Relaxed structures from a DFT study of CH2CCCHCHCHCO adsorbed on Rh(211)

They can include metastable forms and reference structures, such as a clean host or a free molecule. Learned potentials proposed many of the starting structures, and made any amorphous part.

A slab (C7H5ORh72), relaxed in rev-vdW-DF2 with the first 36 atoms held:
85
Lattice="10.4379 0 0 -2.0876 10.227 0 0 0 25" pbc="T T F"
Rh 9.394 0.852 6
Rh 7.307 2.557 6
Rh 5.219 4.261 6
Rh 3.131 5.966 6
Rh 1.044 7.67 6
Rh -1.044 9.375 6
Rh 3.479 0 6.778
Rh 1.392 1.704 6.778
Rh -0.696 3.409 6.778
Rh 7.654 5.114 6.778
Rh 5.567 6.818 6.778
Rh 3.479 8.523 6.778
Rh 5.915 0.852 7.556
Rh 3.827 2.557 7.556
Rh 1.74 4.261 7.556
Rh -0.348 5.966 7.556
Rh 8.002 7.67 7.556
Rh 5.915 9.375 7.556
Rh 0 0 8.334
Rh 8.35 1.704 8.334
Rh 6.263 3.409 8.334
Rh 4.175 5.114 8.334
Rh 2.088 6.818 8.334
Rh 0 8.523 8.334
Rh 2.436 0.852 9.112
Rh 0.348 2.557 9.112
Rh 8.698 4.261 9.112
Rh 6.611 5.966 9.112
Rh 4.523 7.67 9.112
Rh 2.436 9.375 9.112
Rh 6.959 0 9.89
Rh 4.871 1.704 9.89
Rh 2.783 3.409 9.89
Rh 0.696 5.114 9.89
Rh -1.392 6.818 9.89
Rh 6.959 8.523 9.89
Rh 9.399 0.838 10.638
Rh 7.305 2.548 10.641
Rh 5.209 4.252 10.641
Rh 3.122 5.959 10.652
Rh 1.04 7.66 10.655
Rh -1.052 9.362 10.65
Rh 1.365 1.693 11.436
Rh 9.73 3.393 11.432
Rh 7.65 5.082 11.435
Rh 5.551 6.797 11.396
Rh 3.466 8.509 11.398
Rh 1.373 10.212 11.403
Rh 5.913 0.857 12.169
Rh 3.828 2.56 12.188
Rh 1.721 4.249 12.191
Rh -0.358 5.956 12.182
Rh 8.014 7.661 12.187
Rh 5.923 9.376 12.176
Rh 8.36 1.708 13.011
Rh 6.225 3.441 12.971
Rh 4.149 5.113 13.022
Rh 2.074 6.819 13.037
Rh 0.006 8.517 13.035
Rh -2.069 10.196 12.997
Rh 2.48 0.84 13.702
Rh 6.566 5.979 13.693
Rh 4.496 7.644 13.698
Rh 2.426 9.361 13.702
Rh 0.388 2.469 13.88
Rh 8.582 4.193 13.983
Rh 2.822 3.371 14.427
Rh 8.97 6.844 14.438
Rh 6.889 8.493 14.408
Rh 4.832 10.187 14.446
Rh 4.937 1.771 14.506
Rh 0.71 5.065 14.474
C 8.228 2.352 14.971
C 7.002 1.717 15.437
C 9.513 1.889 15.532
H 9.566 0.821 15.779
C 9.34 4.881 15.78
C 0.117 2.707 16.065
C 0.011 4.133 16.308
O 8.862 5.945 16.314
C 6.007 2.126 16.352
H 0.904 2.183 16.615
H 6.032 3.152 16.739
H 5.513 1.387 16.991
H 0.546 4.552 17.169

A slab (C7H5ORh72), relaxed in rev-vdW-DF2 with the first 36 atoms held:
85
Lattice="10.4379 0 0 -2.0876 10.227 0 0 0 25" pbc="T T F"
Rh 9.394 0.852 6
Rh 7.307 2.557 6
Rh 5.219 4.261 6
Rh 3.131 5.966 6
Rh 1.044 7.67 6
Rh -1.044 9.375 6
Rh 3.479 0 6.778
Rh 1.392 1.704 6.778
Rh -0.696 3.409 6.778
Rh 7.654 5.114 6.778
Rh 5.567 6.818 6.778
Rh 3.479 8.523 6.778
Rh 5.915 0.852 7.556
Rh 3.827 2.557 7.556
Rh 1.74 4.261 7.556
Rh -0.348 5.966 7.556
Rh 8.002 7.67 7.556
Rh 5.915 9.375 7.556
Rh 0 0 8.334
Rh 8.35 1.704 8.334
Rh 6.263 3.409 8.334
Rh 4.175 5.114 8.334
Rh 2.088 6.818 8.334
Rh 0 8.523 8.334
Rh 2.436 0.852 9.112
Rh 0.348 2.557 9.112
Rh 8.698 4.261 9.112
Rh 6.611 5.966 9.112
Rh 4.523 7.67 9.112
Rh 2.436 9.375 9.112
Rh 6.959 0 9.89
Rh 4.871 1.704 9.89
Rh 2.783 3.409 9.89
Rh 0.696 5.114 9.89
Rh -1.392 6.818 9.89
Rh 6.959 8.523 9.89
Rh 7.301 2.552 10.644
Rh 5.207 4.248 10.647
Rh 1.051 7.647 10.643
Rh -1.059 9.361 10.63
Rh 9.378 0.839 10.653
Rh 3.116 5.956 10.667
Rh 1.368 1.662 11.418
Rh 9.726 3.391 11.408
Rh 7.634 5.093 11.404
Rh 5.546 6.796 11.4
Rh 3.446 8.507 11.432
Rh 1.375 10.197 11.395
Rh 5.905 0.837 12.178
Rh 3.818 2.549 12.175
Rh 1.751 4.261 12.176
Rh -0.349 5.973 12.174
Rh 7.998 7.662 12.175
Rh 5.905 9.376 12.18
Rh 8.346 1.705 13.02
Rh 6.257 3.406 13.029
Rh 4.178 5.118 13.024
Rh 0.009 8.528 12.96
Rh 0 0.008 13.118
Rh 2.085 6.807 13.233
Rh 2.461 0.873 13.739
Rh 0.326 2.545 13.713
Rh 8.658 4.241 13.705
Rh 6.618 5.953 13.714
Rh 4.548 7.649 13.692
Rh 2.426 9.38 13.828
Rh 4.881 1.722 14.414
Rh 2.758 3.383 14.416
Rh 0.607 5.007 14.441
Rh 4.851 10.21 14.418
Rh -1.369 6.842 14.45
Rh 6.88 8.486 14.506
C -0.529 8.748 14.946
C -1.75 9.513 14.993
C 2.094 7.066 15.369
C 0.658 9.182 15.649
H 3.088 6.704 15.69
C 1.914 8.5 15.71
C 1.072 6.127 15.969
C 7.761 9.719 16.048
H 9.305 0.438 16.116
H 0.55 10.056 16.307
H 2.616 8.89 16.457
H 7.898 9.172 16.989
O 0.695 6.023 17.11

A slab (C7H5ORh72), relaxed in rev-vdW-DF2 with the first 36 atoms held:
85
Lattice="10.4379 0 0 -2.0876 10.227 0 0 0 25" pbc="T T F"
Rh 9.394 0.852 6
Rh 7.307 2.557 6
Rh 5.219 4.261 6
Rh 3.131 5.966 6
Rh 1.044 7.67 6
Rh -1.044 9.375 6
Rh 3.479 0 6.778
Rh 1.392 1.704 6.778
Rh -0.696 3.409 6.778
Rh 7.654 5.114 6.778
Rh 5.567 6.818 6.778
Rh 3.479 8.523 6.778
Rh 5.915 0.852 7.556
Rh 3.827 2.557 7.556
Rh 1.74 4.261 7.556
Rh -0.348 5.966 7.556
Rh 8.002 7.67 7.556
Rh 5.915 9.375 7.556
Rh 0 0 8.334
Rh 8.35 1.704 8.334
Rh 6.263 3.409 8.334
Rh 4.175 5.114 8.334
Rh 2.088 6.818 8.334
Rh 0 8.523 8.334
Rh 2.436 0.852 9.112
Rh 0.348 2.557 9.112
Rh 8.698 4.261 9.112
Rh 6.611 5.966 9.112
Rh 4.523 7.67 9.112
Rh 2.436 9.375 9.112
Rh 6.959 0 9.89
Rh 4.871 1.704 9.89
Rh 2.783 3.409 9.89
Rh 0.696 5.114 9.89
Rh -1.392 6.818 9.89
Rh 6.959 8.523 9.89
Rh 9.379 0.844 10.639
Rh 7.3 2.564 10.626
Rh 5.213 4.263 10.636
Rh 3.118 5.952 10.653
Rh 1.031 7.661 10.68
Rh -1.051 9.349 10.66
Rh 1.379 1.665 11.403
Rh 9.73 3.387 11.393
Rh 7.636 5.099 11.395
Rh 5.538 6.796 11.402
Rh 3.445 8.506 11.427
Rh 1.374 10.196 11.431
Rh 5.93 0.859 12.175
Rh 3.822 2.548 12.164
Rh 1.733 4.26 12.164
Rh -0.364 5.962 12.179
Rh 8.011 7.644 12.183
Rh 5.913 9.368 12.166
Rh 10.413 0.029 13.009
Rh 8.35 1.726 12.994
Rh 6.25 3.411 13.008
Rh 4.156 5.13 13.019
Rh 2.049 6.808 13.148
Rh 0.018 8.513 13.347
Rh 0.336 2.579 13.692
Rh 8.639 4.21 13.678
Rh 6.587 5.948 13.699
Rh 4.547 7.646 13.692
Rh 2.46 0.932 13.83
Rh 2.536 9.44 13.856
Rh 4.911 1.779 14.412
Rh 2.773 3.432 14.41
Rh 4.927 10.225 14.416
Rh 0.662 4.967 14.454
Rh 8.919 6.674 14.494
Rh 6.929 8.464 14.508
C 1.092 7.508 14.845
C -0.603 9.628 14.961
C -2.003 9.849 14.987
O 0.333 6.671 15.592
C 2.048 8.346 15.59
C 2.463 0.003 15.812
H 8.835 0.629 15.926
C 1.709 9.675 15.969
C 7.414 9.979 15.964
H 2.865 7.83 16.107
H 2.129 0.713 16.579
H 2.371 10.184 16.676
H 7.578 9.568 16.969

A slab (C7H5ORh72), relaxed in rev-vdW-DF2 with the first 36 atoms held:
85
Lattice="10.4379 0 0 -2.0876 10.227 0 0 0 25" pbc="T T F"
Rh 9.394 0.852 6
Rh 7.307 2.557 6
Rh 5.219 4.261 6
Rh 3.131 5.966 6
Rh 1.044 7.67 6
Rh -1.044 9.375 6
Rh 3.479 0 6.778
Rh 1.392 1.704 6.778
Rh -0.696 3.409 6.778
Rh 7.654 5.114 6.778
Rh 5.567 6.818 6.778
Rh 3.479 8.523 6.778
Rh 5.915 0.852 7.556
Rh 3.827 2.557 7.556
Rh 1.74 4.261 7.556
Rh -0.348 5.966 7.556
Rh 8.002 7.67 7.556
Rh 5.915 9.375 7.556
Rh 0 0 8.334
Rh 8.35 1.704 8.334
Rh 6.263 3.409 8.334
Rh 4.175 5.114 8.334
Rh 2.088 6.818 8.334
Rh 0 8.523 8.334
Rh 2.436 0.852 9.112
Rh 0.348 2.557 9.112
Rh 8.698 4.261 9.112
Rh 6.611 5.966 9.112
Rh 4.523 7.67 9.112
Rh 2.436 9.375 9.112
Rh 6.959 0 9.89
Rh 4.871 1.704 9.89
Rh 2.783 3.409 9.89
Rh 0.696 5.114 9.89
Rh -1.392 6.818 9.89
Rh 6.959 8.523 9.89
Rh 9.392 0.853 10.635
Rh -1.043 9.374 10.636
Rh 7.29 2.548 10.657
Rh 5.204 4.243 10.681
Rh 3.119 5.948 10.68
Rh 1.035 7.654 10.653
Rh 1.378 1.686 11.4
Rh 9.718 3.388 11.397
Rh 7.619 5.091 11.416
Rh 5.545 6.794 11.404
Rh 3.469 8.482 11.419
Rh 1.379 10.198 11.399
Rh 5.912 0.862 12.179
Rh 3.806 2.546 12.189
Rh 1.729 4.234 12.181
Rh -0.343 5.958 12.165
Rh 8.009 7.678 12.152
Rh 5.92 9.391 12.163
Rh 8.324 1.721 13.014
Rh 0.014 8.51 13.021
Rh 8.348 10.225 13.024
Rh 6.217 3.426 13.177
Rh 2.097 6.782 13.175
Rh 4.148 5.112 13.269
Rh 2.382 0.809 13.688
Rh 0.285 2.492 13.686
Rh 8.723 4.241 13.687
Rh 6.695 6.024 13.739
Rh 2.402 9.362 13.673
Rh 4.57 7.752 13.765
Rh 6.956 0.013 14.409
Rh -1.366 6.807 14.404
Rh 7.016 8.571 14.41
Rh 4.873 1.531 14.499
Rh 2.715 3.262 14.55
Rh 0.575 5.056 14.456
C 5.243 4.328 14.839
C 3.057 6.003 14.836
C 4.519 3.266 15.492
O 2.292 5.18 15.586
C 5.943 5.388 15.591
C 3.914 6.944 15.594
C 5.263 6.613 15.924
H 3.4 7.674 16.232
H 6.752 5.086 16.27
C 4.93 2.369 16.505
H 5.771 7.275 16.634
H 5.937 2.455 16.929
H 4.192 1.858 17.127

A slab (C7H5ORh72), relaxed in rev-vdW-DF2 with the first 36 atoms held:
85
Lattice="10.4379 0 0 -2.0876 10.227 0 0 0 25" pbc="T T F"
Rh 9.394 0.852 6
Rh 7.307 2.557 6
Rh 5.219 4.261 6
Rh 3.131 5.966 6
Rh 1.044 7.67 6
Rh -1.044 9.375 6
Rh 3.479 0 6.778
Rh 1.392 1.704 6.778
Rh -0.696 3.409 6.778
Rh 7.654 5.114 6.778
Rh 5.567 6.818 6.778
Rh 3.479 8.523 6.778
Rh 5.915 0.852 7.556
Rh 3.827 2.557 7.556
Rh 1.74 4.261 7.556
Rh -0.348 5.966 7.556
Rh 8.002 7.67 7.556
Rh 5.915 9.375 7.556
Rh 0 0 8.334
Rh 8.35 1.704 8.334
Rh 6.263 3.409 8.334
Rh 4.175 5.114 8.334
Rh 2.088 6.818 8.334
Rh 0 8.523 8.334
Rh 2.436 0.852 9.112
Rh 0.348 2.557 9.112
Rh 8.698 4.261 9.112
Rh 6.611 5.966 9.112
Rh 4.523 7.67 9.112
Rh 2.436 9.375 9.112
Rh 6.959 0 9.89
Rh 4.871 1.704 9.89
Rh 2.783 3.409 9.89
Rh 0.696 5.114 9.89
Rh -1.392 6.818 9.89
Rh 6.959 8.523 9.89
Rh 9.395 0.842 10.645
Rh 7.305 2.544 10.636
Rh 5.211 4.251 10.636
Rh 3.116 5.957 10.653
Rh 1.034 7.668 10.654
Rh -1.052 9.368 10.659
Rh 1.375 1.689 11.406
Rh 9.735 3.385 11.41
Rh 7.636 5.099 11.403
Rh 5.555 6.787 11.415
Rh 3.47 8.498 11.422
Rh 1.381 10.218 11.393
Rh 5.911 0.858 12.181
Rh 3.822 2.563 12.184
Rh 1.732 4.276 12.208
Rh -0.349 5.981 12.186
Rh 7.972 7.64 12.178
Rh 5.899 9.354 12.179
Rh 6.26 3.374 12.939
Rh 8.358 1.681 13.009
Rh 4.141 5.132 13.027
Rh 2.048 6.827 13.009
Rh 0 8.53 13.035
Rh -2.082 10.225 13.047
Rh 2.452 0.849 13.71
Rh 0.353 2.538 13.697
Rh 8.666 4.21 13.703
Rh 2.417 9.402 13.71
Rh 4.5 7.708 13.755
Rh 6.504 5.854 13.996
Rh 6.94 8.534 14.42
Rh 4.859 10.218 14.417
Rh 4.904 1.741 14.482
Rh 2.822 3.404 14.466
Rh 0.637 5.04 14.525
Rh 8.944 6.823 14.464
C 4.666 5.496 15.057
C 7.379 4.626 15.374
O 4.211 6.622 15.507
C 8.667 5.187 15.612
C 4.31 4.262 15.789
C 6.737 3.483 15.944
C 5.342 3.249 16.062
C -0.546 4.843 16.301
H 7.393 2.743 16.422
H 3.635 4.46 16.641
H 5.071 2.506 16.829
H -0.491 3.839 16.752
H -0.098 5.624 16.935
